Relaxed structures: Pt2Ga3 with Au on 4 of 8 Pt sites and Al on 6 of 12 Ga sites

The cell and atoms relaxed within their starting symmetry. The learned potential PET-MAD chose the sites of any additives.

The crystal (Al6Au4Ga6Pt4), relaxed in r2SCAN:
{"group": "P-1", "cell": {"a": 6.758, "b": 7.137, "c": 8.244, "alpha": 106.75, "beta": 107.75, "gamma": 102.79}, "sites": [["Al", "2i", 0.0733, 0.7409, 0.8244], ["Al", "2i", 0.0775, 0.7472, 0.3351], ["Al", "2i", 0.4234, 0.774, 0.1729], ["Au", "2i", 0.326, 0.5251, 0.8334], ["Au", "2i", 0.329, 0.5343, 0.3457], ["Ga", "2i", 0.2497, 0.2352, 0.4911], ["Ga", "2i", 0.253, 0.2466, 0.0049], ["Ga", "2i", 0.4357, 0.7986, 0.6851], ["Pt", "2i", 0.1558, 0.9622, 0.1523], ["Pt", "2i", 0.1645, 0.987, 0.6648]]}
